Relaxed structures: Im-3m Li(100) on C2/m NbAs2(20-1)

8 cells of Li(100) on 4 of NbAs2(20-1), with [001] along [010]; the film is strained by −1.3% and −2.0% in the plane and +3.2% along its normal. The learned potential PET-MAD placed the film on the substrate, for up to three pairs of terminations. DFT then relaxed up to 6 Å on each side of the interface, with the rest of the substrate held and the rest of the film rigid, and the same atoms of each slab alone.

The interface (As48Li56Nb24), relaxed in r2SCAN+rVV10:
128
Lattice="-6.809 0 0 0 -13.7172 0 0 0 38.4" pbc="T T F"
As -6.806 -7.531 7.431
As -3.401 -7.531 7.431
As -5.104 -0.672 7.431
As -1.699 -0.672 7.431
As -6.805 -11.342 7.628
As -3.4 -11.342 7.628
As -5.103 -4.484 7.628
As -1.698 -4.484 7.628
Nb -5.107 -9.426 8.227
Nb -1.702 -9.426 8.227
Nb -3.404 -2.567 8.227
Nb 0 -2.567 8.227
Nb -6.808 -13.441 9.316
Nb -3.404 -13.441 9.316
Nb -5.106 -6.582 9.316
Nb -1.701 -6.582 9.316
As -5.107 -11.474 9.888
As -1.702 -11.474 9.888
As -3.405 -4.616 9.888
As 0 -4.616 9.888
As -6.807 -8.582 10.138
As -3.402 -8.582 10.138
As -5.105 -1.724 10.138
As -1.7 -1.724 10.138
As -5.107 -6.867 12.019
As -1.702 -6.867 12.019
As -3.405 -0.009 12.019
As 0 -0.009 12.019
As -5.107 -10.802 12.242
As -1.702 -10.802 12.242
As -3.405 -3.943 12.242
As 0 -3.943 12.242
Nb -3.405 -8.842 12.841
Nb 0 -8.842 12.841
Nb -5.107 -1.983 12.841
Nb -1.702 -1.983 12.841
Nb -5.107 -12.871 13.941
Nb -1.702 -12.871 13.941
Nb -3.405 -6.012 13.941
Nb 0 -6.012 13.941
As -3.405 -10.911 14.54
As 0 -10.911 14.54
As -5.107 -4.052 14.54
As -1.702 -4.052 14.54
As -5.107 -7.963 14.79
As -1.703 -7.963 14.79
As -3.405 -1.116 14.774
As 0 -1.116 14.774
As -5.108 -13.207 16.577
As -1.704 -13.207 16.577
As -3.406 -6.334 16.649
As -0.002 -6.334 16.649
As -3.406 -10.17 16.852
As -0.002 -10.17 16.852
As -5.109 -3.342 16.882
As -1.704 -3.342 16.882
Nb -3.406 -1.412 17.534
Nb -0.002 -1.412 17.534
Nb -5.108 -8.284 17.578
Nb -1.704 -8.284 17.578
Nb -3.406 -12.281 18.39
Nb -0.002 -12.281 18.39
Nb -5.109 -5.404 18.527
Nb -1.704 -5.404 18.527
As -3.407 -3.561 19.374
As -0.002 -3.561 19.374
As -5.108 -10.621 19.5
As -1.704 -10.622 19.502
As -3.407 -7.242 19.471
As -0.002 -7.242 19.471
As -5.108 -0.311 19.451
As -1.704 -0.311 19.451
Li -3.407 -9.368 20.603
Li -0.001 -9.368 20.602
Li -3.407 -1.495 20.679
Li -0.001 -1.495 20.679
Li -3.407 -5.374 21.029
Li -0.004 -5.373 21.029
Li -3.408 -12.162 21.077
Li -0.001 -12.162 21.077
Li -5.109 -7.37 21.525
Li -1.704 -7.372 21.524
Li -5.109 -3.448 21.46
Li -1.704 -3.447 21.46
Li -5.108 -0.239 22.473
Li -1.703 -0.238 22.471
Li -5.108 -10.495 22.577
Li -1.704 -10.496 22.575
Li -3.405 -8.56 23.942
Li -0.001 -8.561 23.942
Li -6.802 -5.358 23.875
Li -3.397 -5.358 23.875
Li -3.404 -2.164 23.898
Li 0 -2.165 23.898
Li -3.404 -12.256 24.166
Li 0 -12.256 24.166
Li -5.105 -10.507 25.851
Li -1.7 -10.507 25.851
Li -5.105 -7.077 25.851
Li -1.7 -7.077 25.851
Li -5.105 -3.648 25.851
Li -1.7 -3.648 25.851
Li -5.105 -0.219 25.851
Li -1.7 -0.219 25.851
Li -6.807 -12.217 27.589
Li -3.403 -12.217 27.589
Li -6.807 -8.788 27.589
Li -3.403 -8.788 27.589
Li -6.807 -5.358 27.589
Li -3.403 -5.358 27.589
Li -6.807 -1.929 27.589
Li -3.403 -1.929 27.589
Li -5.104 -10.495 29.336
Li -1.7 -10.495 29.336
Li -5.104 -7.066 29.336
Li -1.7 -7.066 29.336
Li -5.104 -3.637 29.336
Li -1.7 -3.637 29.336
Li -5.104 -0.207 29.336
Li -1.7 -0.207 29.336
Li -6.807 -12.208 31.237
Li -3.402 -12.208 31.237
Li -6.807 -8.778 31.237
Li -3.402 -8.778 31.237
Li -6.807 -5.349 31.237
Li -3.402 -5.349 31.237
Li -6.807 -1.92 31.237
Li -3.402 -1.92 31.237

The strained slab of Im-3m Li(100) alone (Li56), relaxed in r2SCAN+rVV10:
56
Lattice="-6.809 0 0 0 -13.7172 0 0 0 24" pbc="T T F"
Li -6.796 -12.197 6.614
Li -3.392 -12.197 6.614
Li -6.796 -8.768 6.614
Li -3.392 -8.768 6.614
Li -6.796 -5.338 6.614
Li -3.392 -5.338 6.614
Li -6.796 -1.909 6.614
Li -3.392 -1.909 6.614
Li -5.094 -10.485 8.515
Li -1.689 -10.485 8.515
Li -5.094 -7.055 8.515
Li -1.689 -7.055 8.515
Li -5.094 -3.626 8.515
Li -1.689 -3.626 8.515
Li -5.094 -0.197 8.515
Li -1.689 -0.197 8.515
Li -6.796 -12.205 10.263
Li -3.392 -12.205 10.263
Li -6.796 -8.776 10.263
Li -3.392 -8.776 10.263
Li -6.796 -5.347 10.263
Li -3.392 -5.347 10.263
Li -6.796 -1.917 10.263
Li -3.392 -1.917 10.263
Li -5.094 -10.495 12
Li -1.69 -10.495 12
Li -5.094 -7.066 12
Li -1.69 -7.066 12
Li -5.094 -3.636 12
Li -1.69 -3.636 12
Li -5.094 -0.207 12
Li -1.69 -0.207 12
Li -6.797 -12.206 13.738
Li -3.392 -12.206 13.738
Li -6.797 -8.776 13.738
Li -3.392 -8.776 13.738
Li -6.797 -5.347 13.738
Li -3.392 -5.347 13.738
Li -6.797 -1.917 13.738
Li -3.392 -1.917 13.738
Li -5.094 -10.484 15.485
Li -1.689 -10.484 15.485
Li -5.094 -7.055 15.485
Li -1.689 -7.055 15.485
Li -5.094 -3.625 15.485
Li -1.689 -3.625 15.485
Li -5.094 -0.196 15.485
Li -1.689 -0.196 15.485
Li -6.796 -12.196 17.386
Li -3.392 -12.196 17.386
Li -6.796 -8.767 17.386
Li -3.392 -8.767 17.386
Li -6.796 -5.338 17.386
Li -3.392 -5.338 17.386
Li -6.796 -1.908 17.386
Li -3.392 -1.908 17.386
